Relaxed structures from a DFT study of an adlayer of NH on Mo/Si-terminated tetragonal MoSi2(110)

They can include metastable forms and reference structures, such as a clean host or a free molecule. Learned potentials proposed many of the starting structures, and made any amorphous part.

A slab (HMo28NSi56), relaxed in rev-vdW-DF2 with the first 42 atoms held:
86
Lattice="12.0174 0 0 -6.0044 10.4182 0 0 0 22.5" pbc="T T F"
Si 10.746 0.245 6
Mo 8.155 0.744 6
Si 5.564 1.243 6
Si 3.021 1.733 6
Mo 0.43 2.232 6
Si 9.857 2.732 6
Si 7.314 3.222 6
Mo 4.723 3.721 6
Si 2.132 4.22 6
Si -0.411 4.71 6
Mo -3.002 5.209 6
Si 6.424 5.708 6
Si 3.881 6.198 6
Mo 1.29 6.697 6
Si -1.301 7.197 6
Si -3.844 7.686 6
Mo 5.583 8.186 6
Si 2.992 8.685 6
Si 0.449 9.175 6
Mo -2.142 9.674 6
Si -4.733 10.173 6
Mo 0 0 8.274
Si 9.426 0.499 8.274
Si 6.884 0.989 8.274
Mo 4.293 1.488 8.274
Si 1.702 1.988 8.274
Si -0.841 2.477 8.274
Mo 8.585 2.977 8.274
Si 5.994 3.476 8.274
Si 3.451 3.966 8.274
Mo 0.86 4.465 8.274
Si -1.731 4.964 8.274
Si 7.744 5.454 8.274
Mo 5.153 5.953 8.274
Si 2.562 6.452 8.274
Si 0.019 6.942 8.274
Mo -2.572 7.441 8.274
Si 6.854 7.941 8.274
Si 4.312 8.431 8.274
Mo 1.721 8.93 8.274
Si -0.871 9.429 8.274
Si -3.413 9.919 8.274
Si 10.767 0.241 10.526
Si 5.544 1.248 10.526
Mo 0.429 2.237 10.53
Mo 4.725 3.722 10.523
Mo -3.001 5.218 10.502
Mo 1.29 6.689 10.503
Mo 5.58 8.184 10.523
Mo -2.141 9.669 10.53
Mo 8.155 0.744 10.563
Si 3.017 1.733 10.579
Si 9.859 2.744 10.577
Si 7.316 3.235 10.577
Si 2.133 4.22 10.572
Si -0.411 4.714 10.562
Si 6.426 5.71 10.562
Si 3.88 6.196 10.562
Si -1.3 7.193 10.562
Si -3.845 7.686 10.572
Si 2.99 8.672 10.576
Si 0.447 9.162 10.577
Si -4.729 10.173 10.579
Mo 12.008 0.003 12.723
Mo 4.302 1.485 12.723
Mo 8.585 2.981 12.735
Mo 0.86 4.488 12.717
Mo 5.153 5.953 12.711
Mo -2.571 7.418 12.717
Mo 1.72 8.925 12.734
Si 9.533 0.483 12.759
Si 6.777 1.005 12.76
Si 3.488 3.957 12.837
Si -1.76 4.946 12.795
Si 7.765 5.435 12.794
Si 2.541 6.471 12.794
Si 0.048 6.96 12.795
Si 6.818 7.949 12.837
Si 1.66 1.997 12.853
Si -0.815 2.489 12.864
Si 5.969 3.485 12.854
Si 4.337 8.421 12.854
Si -0.897 9.418 12.864
Si -3.372 9.909 12.853
N 8.157 0.75 13.942
H 8.158 0.75 14.968

A slab (HMo28NSi56), relaxed in rev-vdW-DF2 with the first 42 atoms held:
86
Lattice="12.0174 0 0 -6.0044 10.4182 0 0 0 22.5" pbc="T T F"
Si 10.746 0.245 6
Mo 8.155 0.744 6
Si 5.564 1.243 6
Si 3.021 1.733 6
Mo 0.43 2.232 6
Si 9.857 2.732 6
Si 7.314 3.222 6
Mo 4.723 3.721 6
Si 2.132 4.22 6
Si -0.411 4.71 6
Mo -3.002 5.209 6
Si 6.424 5.708 6
Si 3.881 6.198 6
Mo 1.29 6.697 6
Si -1.301 7.197 6
Si -3.844 7.686 6
Mo 5.583 8.186 6
Si 2.992 8.685 6
Si 0.449 9.175 6
Mo -2.142 9.674 6
Si -4.733 10.173 6
Mo 0 0 8.274
Si 9.426 0.499 8.274
Si 6.884 0.989 8.274
Mo 4.293 1.488 8.274
Si 1.702 1.988 8.274
Si -0.841 2.477 8.274
Mo 8.585 2.977 8.274
Si 5.994 3.476 8.274
Si 3.451 3.966 8.274
Mo 0.86 4.465 8.274
Si -1.731 4.964 8.274
Si 7.744 5.454 8.274
Mo 5.153 5.953 8.274
Si 2.562 6.452 8.274
Si 0.019 6.942 8.274
Mo -2.572 7.441 8.274
Si 6.854 7.941 8.274
Si 4.312 8.431 8.274
Mo 1.721 8.93 8.274
Si -0.871 9.429 8.274
Si -3.413 9.919 8.274
Mo 8.153 0.731 10.511
Mo 0.433 2.246 10.511
Mo 4.727 3.718 10.52
Mo 9.006 5.213 10.545
Mo 1.291 6.697 10.507
Mo 5.593 8.182 10.545
Mo -2.145 9.676 10.52
Si 10.742 0.255 10.564
Si 5.562 1.236 10.565
Si 3.023 1.741 10.565
Si 9.861 2.721 10.563
Si 7.314 3.196 10.563
Si 2.133 4.223 10.558
Si -0.417 4.716 10.58
Si 6.423 5.704 10.569
Si 3.881 6.194 10.568
Si -1.3 7.2 10.568
Si -3.841 7.691 10.57
Si 2.998 8.679 10.58
Si 0.448 9.172 10.558
Si -4.732 10.199 10.563
Mo -0.027 0.047 12.718
Mo 4.293 1.488 12.713
Mo 8.613 2.93 12.718
Mo 0.88 4.489 12.712
Mo 5.168 5.925 12.727
Mo -2.587 7.47 12.728
Mo 1.702 8.906 12.712
Si 9.394 0.435 12.832
Si 6.912 0.981 12.822
Si 1.674 1.995 12.822
Si -0.808 2.541 12.832
Si 3.473 3.994 12.814
Si 7.728 5.191 12.763
Si 2.56 6.449 12.8
Si 0.021 6.946 12.8
Si 6.87 8.204 12.764
Si -0.891 9.401 12.814
Si 5.952 3.434 12.858
Si -1.742 4.967 12.899
Si 4.324 8.427 12.898
Si -3.37 9.961 12.858
N 7.3 6.698 13.693
H 7.301 6.697 14.719

A slab (H3Mo28N3Si56), relaxed in rev-vdW-DF2 with the first 42 atoms held:
90
Lattice="12.0174 0 0 -6.0044 10.4182 0 0 0 22.5" pbc="T T F"
Si 10.746 0.245 6
Mo 8.155 0.744 6
Si 5.564 1.243 6
Si 3.021 1.733 6
Mo 0.43 2.232 6
Si 9.857 2.732 6
Si 7.314 3.222 6
Mo 4.723 3.721 6
Si 2.132 4.22 6
Si -0.411 4.71 6
Mo -3.002 5.209 6
Si 6.424 5.708 6
Si 3.881 6.198 6
Mo 1.29 6.697 6
Si -1.301 7.197 6
Si -3.844 7.686 6
Mo 5.583 8.186 6
Si 2.992 8.685 6
Si 0.449 9.175 6
Mo -2.142 9.674 6
Si -4.733 10.173 6
Mo 0 0 8.274
Si 9.426 0.499 8.274
Si 6.884 0.989 8.274
Mo 4.293 1.488 8.274
Si 1.702 1.988 8.274
Si -0.841 2.477 8.274
Mo 8.585 2.977 8.274
Si 5.994 3.476 8.274
Si 3.451 3.966 8.274
Mo 0.86 4.465 8.274
Si -1.731 4.964 8.274
Si 7.744 5.454 8.274
Mo 5.153 5.953 8.274
Si 2.562 6.452 8.274
Si 0.019 6.942 8.274
Mo -2.572 7.441 8.274
Si 6.854 7.941 8.274
Si 4.312 8.431 8.274
Mo 1.721 8.93 8.274
Si -0.871 9.429 8.274
Si -3.413 9.919 8.274
Si 10.761 0.23 10.537
Si 5.55 1.254 10.53
Si 3.035 1.723 10.53
Si 9.841 2.746 10.537
Mo 4.722 3.725 10.531
Mo -2.998 5.219 10.513
Si 3.896 6.196 10.523
Mo 1.29 6.697 10.541
Si -1.315 7.198 10.523
Mo 5.578 8.176 10.513
Mo -2.142 9.67 10.531
Mo 8.154 0.758 10.557
Mo 0.431 2.218 10.557
Si 7.313 3.234 10.587
Si 2.135 4.22 10.58
Si -0.411 4.71 10.576
Si 6.429 5.71 10.571
Si -3.849 7.685 10.571
Si 2.992 8.685 10.576
Si 0.446 9.175 10.58
Si -4.733 10.161 10.587
Mo 12.006 0.009 12.737
Mo 4.292 1.488 12.715
Mo 8.596 2.968 12.737
Mo 0.864 4.472 12.718
Mo 5.146 5.971 12.711
Si 2.643 6.444 12.749
Si -0.063 6.951 12.749
Mo -2.566 7.424 12.711
Mo 1.716 8.923 12.718
Si 9.496 0.459 12.779
Si 6.774 0.959 12.763
Si 1.811 2.018 12.762
Si -0.912 2.518 12.779
Si 7.777 5.427 12.815
Si 6.821 7.968 12.815
Si 5.97 3.486 12.863
Si 3.484 3.969 12.886
Si -1.759 4.952 12.857
Si 4.34 8.443 12.857
Si -0.903 9.425 12.886
Si -3.39 9.909 12.863
N 8.13 0.809 13.965
N 0.455 2.168 13.965
N 1.29 6.697 13.958
H 8.121 0.832 14.989
H 0.464 2.144 14.989
H 1.291 6.696 14.982

A slab (H3Mo28N3Si56), relaxed in rev-vdW-DF2 with the first 42 atoms held:
90
Lattice="12.0174 0 0 -6.0044 10.4182 0 0 0 22.5" pbc="T T F"
Si 10.746 0.245 6
Mo 8.155 0.744 6
Si 5.564 1.243 6
Si 3.021 1.733 6
Mo 0.43 2.232 6
Si 9.857 2.732 6
Si 7.314 3.222 6
Mo 4.723 3.721 6
Si 2.132 4.22 6
Si -0.411 4.71 6
Mo -3.002 5.209 6
Si 6.424 5.708 6
Si 3.881 6.198 6
Mo 1.29 6.697 6
Si -1.301 7.197 6
Si -3.844 7.686 6
Mo 5.583 8.186 6
Si 2.992 8.685 6
Si 0.449 9.175 6
Mo -2.142 9.674 6
Si -4.733 10.173 6
Mo 0 0 8.274
Si 9.426 0.499 8.274
Si 6.884 0.989 8.274
Mo 4.293 1.488 8.274
Si 1.702 1.988 8.274
Si -0.841 2.477 8.274
Mo 8.585 2.977 8.274
Si 5.994 3.476 8.274
Si 3.451 3.966 8.274
Mo 0.86 4.465 8.274
Si -1.731 4.964 8.274
Si 7.744 5.454 8.274
Mo 5.153 5.953 8.274
Si 2.562 6.452 8.274
Si 0.019 6.942 8.274
Mo -2.572 7.441 8.274
Si 6.854 7.941 8.274
Si 4.312 8.431 8.274
Mo 1.721 8.93 8.274
Si -0.871 9.429 8.274
Si -3.413 9.919 8.274
Mo 8.158 0.748 10.5
Si 3.037 1.733 10.524
Mo 0.431 2.236 10.546
Si 9.841 2.725 10.525
Mo 4.719 3.721 10.528
Si 3.895 6.2 10.528
Mo 1.294 6.717 10.545
Si -1.313 7.21 10.525
Mo 5.596 8.172 10.543
Mo -2.141 9.677 10.524
Si 10.743 0.244 10.561
Si 5.566 1.24 10.566
Si 7.306 3.201 10.572
Si 2.132 4.224 10.57
Si -0.416 4.718 10.58
Mo 9.007 5.208 10.554
Si 6.423 5.704 10.578
Si -3.845 7.69 10.582
Si 3.004 8.692 10.586
Si 0.453 9.19 10.571
Si -4.729 10.182 10.565
Mo -0.014 0.029 12.699
Mo 4.282 1.487 12.707
Mo 8.608 2.925 12.723
Mo 0.862 4.471 12.709
Mo 5.144 5.934 12.724
Si -0.08 6.942 12.75
Mo -2.563 7.457 12.726
Mo 1.715 8.932 12.726
Si 9.414 0.446 12.816
Si 6.904 0.965 12.797
Si 1.792 1.981 12.764
Si -0.914 2.547 12.759
Si 7.735 5.195 12.781
Si 2.651 6.401 12.757
Si 6.834 8.186 12.788
Si -0.879 9.419 12.842
Si 5.929 3.454 12.87
Si 3.456 3.974 12.87
Si -1.732 4.97 12.922
Si 4.32 8.449 12.911
Si -3.373 9.923 12.864
N 7.327 6.697 13.712
N 1.308 6.808 13.944
N 0.45 2.326 13.963
H 7.335 6.697 14.738
H 0.446 2.333 14.988
H 1.311 6.833 14.969

A slab (H3Mo28N3Si56), relaxed in rev-vdW-DF2 with the first 42 atoms held:
90
Lattice="12.0174 0 0 -6.0044 10.4182 0 0 0 22.5" pbc="T T F"
Si 10.746 0.245 6
Mo 8.155 0.744 6
Si 5.564 1.243 6
Si 3.021 1.733 6
Mo 0.43 2.232 6
Si 9.857 2.732 6
Si 7.314 3.222 6
Mo 4.723 3.721 6
Si 2.132 4.22 6
Si -0.411 4.71 6
Mo -3.002 5.209 6
Si 6.424 5.708 6
Si 3.881 6.198 6
Mo 1.29 6.697 6
Si -1.301 7.197 6
Si -3.844 7.686 6
Mo 5.583 8.186 6
Si 2.992 8.685 6
Si 0.449 9.175 6
Mo -2.142 9.674 6
Si -4.733 10.173 6
Mo 0 0 8.274
Si 9.426 0.499 8.274
Si 6.884 0.989 8.274
Mo 4.293 1.488 8.274
Si 1.702 1.988 8.274
Si -0.841 2.477 8.274
Mo 8.585 2.977 8.274
Si 5.994 3.476 8.274
Si 3.451 3.966 8.274
Mo 0.86 4.465 8.274
Si -1.731 4.964 8.274
Si 7.744 5.454 8.274
Mo 5.153 5.953 8.274
Si 2.562 6.452 8.274
Si 0.019 6.942 8.274
Mo -2.572 7.441 8.274
Si 6.854 7.941 8.274
Si 4.312 8.431 8.274
Mo 1.721 8.93 8.274
Si -0.871 9.429 8.274
Si -3.413 9.919 8.274
Mo 8.164 0.742 10.546
Mo 0.418 2.247 10.534
Si 7.328 3.214 10.529
Mo 4.723 3.698 10.547
Si 2.12 4.223 10.523
Mo -3.006 5.214 10.531
Mo 1.296 6.697 10.52
Si -3.83 7.683 10.524
Si 2.974 8.675 10.521
Mo -2.146 9.666 10.503
Si 10.752 0.257 10.572
Si 5.568 1.224 10.586
Si 3.011 1.725 10.576
Si 9.856 2.741 10.579
Si -0.411 4.731 10.572
Si 6.426 5.708 10.573
Si 3.883 6.186 10.572
Si -1.298 7.202 10.57
Mo 5.587 8.196 10.552
Si 0.441 9.168 10.569
Si -4.729 10.186 10.567
Mo 4.281 1.481 12.721
Mo 8.589 2.999 12.733
Mo 0.907 4.479 12.72
Mo 5.162 5.947 12.71
Mo -2.584 7.47 12.709
Mo 1.704 8.909 12.718
Mo 5.999 10.401 12.717
Si 9.346 0.299 12.758
Si -0.738 2.695 12.774
Si 6.102 3.474 12.754
Si 3.375 3.994 12.758
Si 0.031 6.912 12.831
Si 6.95 7.962 12.773
Si 4.225 8.368 12.764
Si -0.896 9.465 12.811
Si -3.409 9.934 12.803
Si 6.876 0.979 12.925
Si 1.697 1.967 12.888
Si -1.778 5.011 12.881
Si 7.745 5.451 12.864
Si 2.557 6.464 12.872
N 10.296 1.511 13.726
N 4.712 3.616 13.945
N 5.59 8.161 13.975
H 10.273 1.52 14.75
H 4.709 3.59 14.97
H 5.584 8.149 14.999

A slab (H7Mo28N7Si56), relaxed in rev-vdW-DF2 with the first 42 atoms held:
98
Lattice="12.0174 0 0 -6.0044 10.4182 0 0 0 22.5" pbc="T T F"
Si 10.746 0.245 6
Mo 8.155 0.744 6
Si 5.564 1.243 6
Si 3.021 1.733 6
Mo 0.43 2.232 6
Si 9.857 2.732 6
Si 7.314 3.222 6
Mo 4.723 3.721 6
Si 2.132 4.22 6
Si -0.411 4.71 6
Mo -3.002 5.209 6
Si 6.424 5.708 6
Si 3.881 6.198 6
Mo 1.29 6.697 6
Si -1.301 7.197 6
Si -3.844 7.686 6
Mo 5.583 8.186 6
Si 2.992 8.685 6
Si 0.449 9.175 6
Mo -2.142 9.674 6
Si -4.733 10.173 6
Mo 0 0 8.274
Si 9.426 0.499 8.274
Si 6.884 0.989 8.274
Mo 4.293 1.488 8.274
Si 1.702 1.988 8.274
Si -0.841 2.477 8.274
Mo 8.585 2.977 8.274
Si 5.994 3.476 8.274
Si 3.451 3.966 8.274
Mo 0.86 4.465 8.274
Si -1.731 4.964 8.274
Si 7.744 5.454 8.274
Mo 5.153 5.953 8.274
Si 2.562 6.452 8.274
Si 0.019 6.942 8.274
Mo -2.572 7.441 8.274
Si 6.854 7.941 8.274
Si 4.312 8.431 8.274
Mo 1.721 8.93 8.274
Si -0.871 9.429 8.274
Si -3.413 9.919 8.274
Si 10.76 0.242 10.532
Mo 8.155 0.744 10.531
Si 5.55 1.247 10.532
Si 3.038 1.732 10.531
Si 9.84 2.733 10.53
Si 7.326 3.216 10.533
Si 2.117 4.228 10.536
Si -3.829 7.679 10.536
Si 2.979 8.691 10.533
Si 0.465 9.174 10.53
Si -4.749 10.174 10.531
Mo 0.432 2.236 10.554
Mo 4.721 3.723 10.561
Si -0.408 4.709 10.551
Mo -3.002 5.208 10.569
Si 6.416 5.707 10.556
Si 3.89 6.2 10.556
Mo 1.291 6.699 10.569
Si -1.304 7.198 10.552
Mo 5.585 8.184 10.561
Mo -2.144 9.67 10.554
Mo 4.295 1.499 12.724
Mo 8.579 2.951 12.717
Mo 0.844 4.4 12.72
Mo 5.152 5.953 12.737
Mo -2.556 7.506 12.721
Mo 1.727 8.956 12.717
Mo 6.011 10.407 12.724
Si 9.485 0.468 12.771
Si 6.824 1.02 12.771
Si 1.772 1.96 12.773
Si -0.926 2.48 12.766
Si 6.07 3.492 12.776
Si 3.363 3.97 12.789
Si -1.679 4.949 12.838
Si 7.706 5.485 12.846
Si 2.599 6.421 12.847
Si -0.032 6.957 12.839
Si 6.942 7.936 12.789
Si 4.235 8.414 12.776
Si -0.786 9.426 12.766
Si -3.484 9.945 12.772
N 8.155 0.744 14.004
N 0.446 2.33 13.981
N 4.698 3.638 13.992
N 8.951 4.843 14.039
N 1.356 7.068 14.04
N 5.607 8.27 13.992
N -2.158 9.578 13.982
H 8.155 0.745 15.026
H 0.451 2.354 15.003
H 4.699 3.642 15.015
H 5.606 8.265 15.015
H -2.162 9.555 15.003
H 8.962 4.877 15.061
H 1.345 7.033 15.061

A slab (H7Mo28N7Si56), relaxed in rev-vdW-DF2 with the first 42 atoms held:
98
Lattice="12.0174 0 0 -6.0044 10.4182 0 0 0 22.5" pbc="T T F"
Si 10.746 0.245 6
Mo 8.155 0.744 6
Si 5.564 1.243 6
Si 3.021 1.733 6
Mo 0.43 2.232 6
Si 9.857 2.732 6
Si 7.314 3.222 6
Mo 4.723 3.721 6
Si 2.132 4.22 6
Si -0.411 4.71 6
Mo -3.002 5.209 6
Si 6.424 5.708 6
Si 3.881 6.198 6
Mo 1.29 6.697 6
Si -1.301 7.197 6
Si -3.844 7.686 6
Mo 5.583 8.186 6
Si 2.992 8.685 6
Si 0.449 9.175 6
Mo -2.142 9.674 6
Si -4.733 10.173 6
Mo 0 0 8.274
Si 9.426 0.499 8.274
Si 6.884 0.989 8.274
Mo 4.293 1.488 8.274
Si 1.702 1.988 8.274
Si -0.841 2.477 8.274
Mo 8.585 2.977 8.274
Si 5.994 3.476 8.274
Si 3.451 3.966 8.274
Mo 0.86 4.465 8.274
Si -1.731 4.964 8.274
Si 7.744 5.454 8.274
Mo 5.153 5.953 8.274
Si 2.562 6.452 8.274
Si 0.019 6.942 8.274
Mo -2.572 7.441 8.274
Si 6.854 7.941 8.274
Si 4.312 8.431 8.274
Mo 1.721 8.93 8.274
Si -0.871 9.429 8.274
Si -3.413 9.919 8.274
Si 10.763 0.221 10.534
Si 5.544 1.25 10.543
Si 7.326 3.232 10.532
Mo 4.722 3.717 10.549
Si 2.132 4.22 10.543
Mo -3 5.206 10.533
Si 3.897 6.189 10.522
Mo 1.286 6.698 10.541
Si -1.316 7.202 10.514
Si -3.833 7.676 10.517
Mo 5.582 8.16 10.523
Si 2.975 8.682 10.532
Si 0.472 9.181 10.533
Si -4.754 10.162 10.53
Mo 8.16 0.756 10.566
Si 3.023 1.732 10.571
Mo 0.421 2.233 10.619
Si 9.858 2.741 10.59
Si -0.415 4.706 10.576
Si 6.433 5.697 10.582
Mo -2.141 9.673 10.552
Mo 4.295 1.481 12.742
Mo 8.567 2.961 12.728
Mo 0.907 4.585 12.692
Si -1.705 5.217 12.734
Mo 5.138 5.972 12.711
Mo -2.58 7.483 12.703
Si 6.94 7.876 12.746
Mo 1.723 8.95 12.727
Mo 6.008 10.322 12.714
Si 9.511 0.489 12.779
Si 6.826 1.041 12.799
Si 6.086 3.473 12.771
Si 3.381 4.036 12.823
Si 2.649 6.442 12.773
Si -0.043 7.028 12.765
Si 4.261 8.436 12.762
Si -0.795 9.441 12.779
Si -3.471 9.979 12.752
Si 1.783 2.089 12.908
Si -0.813 2.31 12.895
Si 7.752 5.453 12.907
N -1.432 3.784 13.766
N 8.159 0.652 14.007
N 4.757 3.703 13.997
N 1.278 6.663 13.977
N 5.617 8.097 13.978
N -2.146 9.654 13.992
N 0.441 1.686 14.066
H -1.467 3.845 14.787
H 8.162 0.638 15.029
H 4.785 3.714 15.02
H 1.264 6.631 14.998
H 5.64 8.08 15
H -2.156 9.651 15.014
H 0.466 1.677 15.087

A slab (H7Mo28N7Si56), relaxed in rev-vdW-DF2 with the first 42 atoms held:
98
Lattice="12.0174 0 0 -6.0044 10.4182 0 0 0 22.5" pbc="T T F"
Si 10.746 0.245 6
Mo 8.155 0.744 6
Si 5.564 1.243 6
Si 3.021 1.733 6
Mo 0.43 2.232 6
Si 9.857 2.732 6
Si 7.314 3.222 6
Mo 4.723 3.721 6
Si 2.132 4.22 6
Si -0.411 4.71 6
Mo -3.002 5.209 6
Si 6.424 5.708 6
Si 3.881 6.198 6
Mo 1.29 6.697 6
Si -1.301 7.197 6
Si -3.844 7.686 6
Mo 5.583 8.186 6
Si 2.992 8.685 6
Si 0.449 9.175 6
Mo -2.142 9.674 6
Si -4.733 10.173 6
Mo 0 0 8.274
Si 9.426 0.499 8.274
Si 6.884 0.989 8.274
Mo 4.293 1.488 8.274
Si 1.702 1.988 8.274
Si -0.841 2.477 8.274
Mo 8.585 2.977 8.274
Si 5.994 3.476 8.274
Si 3.451 3.966 8.274
Mo 0.86 4.465 8.274
Si -1.731 4.964 8.274
Si 7.744 5.454 8.274
Mo 5.153 5.953 8.274
Si 2.562 6.452 8.274
Si 0.019 6.942 8.274
Mo -2.572 7.441 8.274
Si 6.854 7.941 8.274
Si 4.312 8.431 8.274
Mo 1.721 8.93 8.274
Si -0.871 9.429 8.274
Si -3.413 9.919 8.274
Si 10.756 0.235 10.517
Mo 8.154 0.719 10.523
Si 5.547 1.241 10.532
Si 3.044 1.739 10.533
Si 9.836 2.721 10.53
Si 7.331 3.198 10.533
Si 2.112 4.227 10.543
Si 3.894 6.209 10.533
Mo 1.29 6.694 10.549
Si -1.3 7.197 10.543
Mo 5.586 8.183 10.533
Si 0.465 9.166 10.522
Mo -2.146 9.675 10.541
Si -4.748 10.179 10.515
Mo 0.431 2.232 10.552
Mo 4.728 3.733 10.566
Si -0.409 4.709 10.571
Mo 9.006 5.21 10.619
Si 6.426 5.718 10.59
Si -3.847 7.683 10.575
Si 3.001 8.674 10.582
Mo -0.008 0.042 12.703
Si 9.513 0.435 12.746
Mo 4.295 1.509 12.727
Mo 8.581 2.881 12.714
Mo 0.863 4.458 12.742
Mo 5.136 5.939 12.728
Mo -2.526 7.562 12.692
Si 6.881 8.194 12.734
Mo 1.706 8.949 12.711
Si 6.832 0.995 12.762
Si 1.777 2.001 12.779
Si -0.898 2.539 12.752
Si 6.079 3.466 12.779
Si 3.394 4.019 12.799
Si 2.654 6.45 12.771
Si -0.051 7.014 12.823
Si -0.784 9.42 12.774
Si -3.475 10.006 12.765
Si -1.649 5.067 12.909
Si 7.772 5.287 12.894
Si 4.32 8.431 12.906
N 7.151 6.76 13.766
N 8.189 0.656 13.978
N 0.426 2.214 13.992
N 4.727 3.629 14.007
N 1.325 6.679 13.997
N -2.156 9.638 13.978
N 9.024 4.663 14.065
H 7.121 6.823 14.788
H 8.213 0.64 15
H 0.415 2.21 15.013
H 4.73 3.612 15.029
H 1.353 6.691 15.02
H -2.171 9.604 14.999
H 9.047 4.652 15.086

A slab (H7Mo28N7Si56), relaxed in rev-vdW-DF2 with the first 42 atoms held:
98
Lattice="12.0174 0 0 -6.0044 10.4182 0 0 0 22.5" pbc="T T F"
Si 10.746 0.245 6
Mo 8.155 0.744 6
Si 5.564 1.243 6
Si 3.021 1.733 6
Mo 0.43 2.232 6
Si 9.857 2.732 6
Si 7.314 3.222 6
Mo 4.723 3.721 6
Si 2.132 4.22 6
Si -0.411 4.71 6
Mo -3.002 5.209 6
Si 6.424 5.708 6
Si 3.881 6.198 6
Mo 1.29 6.697 6
Si -1.301 7.197 6
Si -3.844 7.686 6
Mo 5.583 8.186 6
Si 2.992 8.685 6
Si 0.449 9.175 6
Mo -2.142 9.674 6
Si -4.733 10.173 6
Mo 0 0 8.274
Si 9.426 0.499 8.274
Si 6.884 0.989 8.274
Mo 4.293 1.488 8.274
Si 1.702 1.988 8.274
Si -0.841 2.477 8.274
Mo 8.585 2.977 8.274
Si 5.994 3.476 8.274
Si 3.451 3.966 8.274
Mo 0.86 4.465 8.274
Si -1.731 4.964 8.274
Si 7.744 5.454 8.274
Mo 5.153 5.953 8.274
Si 2.562 6.452 8.274
Si 0.019 6.942 8.274
Mo -2.572 7.441 8.274
Si 6.854 7.941 8.274
Si 4.312 8.431 8.274
Mo 1.721 8.93 8.274
Si -0.871 9.429 8.274
Si -3.413 9.919 8.274
Mo 0.429 2.231 10.534
Si 7.312 3.222 10.538
Mo 4.721 3.713 10.548
Si 2.122 4.212 10.525
Si -0.399 4.701 10.514
Mo 9.01 5.209 10.541
Si 6.401 5.715 10.534
Si 3.898 6.182 10.533
Mo 1.284 6.673 10.537
Si -1.32 7.201 10.528
Si -3.831 7.684 10.535
Si 2.969 8.671 10.532
Si 0.463 9.164 10.538
Mo -2.14 9.673 10.54
Si -4.74 10.189 10.521
Si 10.751 0.254 10.593
Mo 8.17 0.743 10.618
Si 5.563 1.238 10.559
Si 3.016 1.734 10.585
Si 9.857 2.725 10.582
Mo 5.586 8.199 10.562
Mo 4.312 1.484 12.719
Si -0.782 2.71 12.74
Mo 8.57 3.115 12.694
Mo 0.876 4.493 12.706
Mo 5.149 5.968 12.728
Mo -2.578 7.461 12.722
Mo 1.699 8.85 12.716
Mo -5.975 10.389 12.727
Si 6.082 3.489 12.821
Si 3.367 3.947 12.765
Si -1.648 5.018 12.762
Si 7.66 5.49 12.767
Si 2.637 6.457 12.77
Si -0.062 6.967 12.774
Si 6.922 7.961 12.791
Si 4.237 8.457 12.774
Si -0.828 9.448 12.759
Si -3.509 9.976 12.755
Si 9.338 0.36 12.901
Si 6.834 1.111 12.906
Si 1.705 2.011 12.911
N 10.505 1.442 13.777
N 4.683 3.664 13.993
N 9.012 5.149 13.975
N 1.28 6.686 13.995
N 5.549 8.121 14.007
N -2.22 9.604 13.976
N 7.936 0.258 14.068
H 10.56 1.49 14.798
H 4.659 3.66 15.015
H 9.011 5.115 14.996
H 1.278 6.681 15.018
H 5.541 8.111 15.029
H -2.24 9.616 14.998
H 7.901 0.248 15.089

A slab (H10Mo28N10Si56), relaxed in rev-vdW-DF2 with the first 42 atoms held:
104
Lattice="12.0174 0 0 -6.0044 10.4182 0 0 0 22.5" pbc="T T F"
Si 10.746 0.245 6
Mo 8.155 0.744 6
Si 5.564 1.243 6
Si 3.021 1.733 6
Mo 0.43 2.232 6
Si 9.857 2.732 6
Si 7.314 3.222 6
Mo 4.723 3.721 6
Si 2.132 4.22 6
Si -0.411 4.71 6
Mo -3.002 5.209 6
Si 6.424 5.708 6
Si 3.881 6.198 6
Mo 1.29 6.697 6
Si -1.301 7.197 6
Si -3.844 7.686 6
Mo 5.583 8.186 6
Si 2.992 8.685 6
Si 0.449 9.175 6
Mo -2.142 9.674 6
Si -4.733 10.173 6
Mo 0 0 8.274
Si 9.426 0.499 8.274
Si 6.884 0.989 8.274
Mo 4.293 1.488 8.274
Si 1.702 1.988 8.274
Si -0.841 2.477 8.274
Mo 8.585 2.977 8.274
Si 5.994 3.476 8.274
Si 3.451 3.966 8.274
Mo 0.86 4.465 8.274
Si -1.731 4.964 8.274
Si 7.744 5.454 8.274
Mo 5.153 5.953 8.274
Si 2.562 6.452 8.274
Si 0.019 6.942 8.274
Mo -2.572 7.441 8.274
Si 6.854 7.941 8.274
Si 4.312 8.431 8.274
Mo 1.721 8.93 8.274
Si -0.871 9.429 8.274
Si -3.413 9.919 8.274
Si 10.763 0.219 10.519
Mo 8.159 0.73 10.505
Si 5.555 1.236 10.521
Si 3.054 1.761 10.512
Mo 0.431 2.274 10.488
Si 9.84 2.727 10.493
Si 7.326 3.197 10.488
Mo 4.742 3.717 10.542
Si -0.433 4.726 10.513
Mo 1.252 6.697 10.513
Si -1.294 7.205 10.547
Si 0.487 9.167 10.521
Mo -2.14 9.681 10.546
Si -4.734 10.202 10.507
Si 2.127 4.26 10.618
Mo 8.996 5.214 10.59
Si 6.416 5.716 10.588
Si -3.844 7.677 10.594
Mo 5.614 8.176 10.598
Si 3.01 8.633 10.612
Si 3.849 6.197 10.663
Mo 0.048 0.154 12.668
Si 9.498 0.427 12.71
Si 6.855 0.971 12.743
Mo 4.316 1.484 12.724
Si 1.798 1.954 12.702
Si -0.933 2.492 12.679
Mo 8.578 2.888 12.666
Si 6.106 3.413 12.694
Mo 0.766 4.309 12.736
Mo -2.495 7.525 12.713
Mo 1.759 8.969 12.735
Si -0.773 9.38 12.733
Si -3.454 9.943 12.741
Si -1.642 5.005 12.825
Si 7.766 5.251 12.829
Mo 5.083 5.783 12.802
Si 0.03 6.918 12.819
Si 6.801 8.185 12.874
Si 3.374 3.907 13.021
Si 4.208 8.269 13.298
Si 2.549 6.244 13.671
N 7.087 6.631 13.736
N 0.44 2.243 13.919
N 8.211 0.834 13.979
N 4.899 3.613 14.018
N 9.057 4.705 14.019
N -2.118 9.656 13.97
N 5.667 8.945 14.098
N 1.204 7.297 14.169
N 2.27 4.633 14.331
N 4.012 6.866 14.451
H 7.144 6.64 14.759
H 0.431 2.283 14.941
H 8.226 0.844 15.001
H 5.019 3.6 15.034
H 9.097 4.678 15.039
H -2.117 9.648 14.992
H 0.952 7.49 15.143
H 5.788 9.001 15.112
H 2.053 4.33 15.286
H 4.343 6.724 15.41
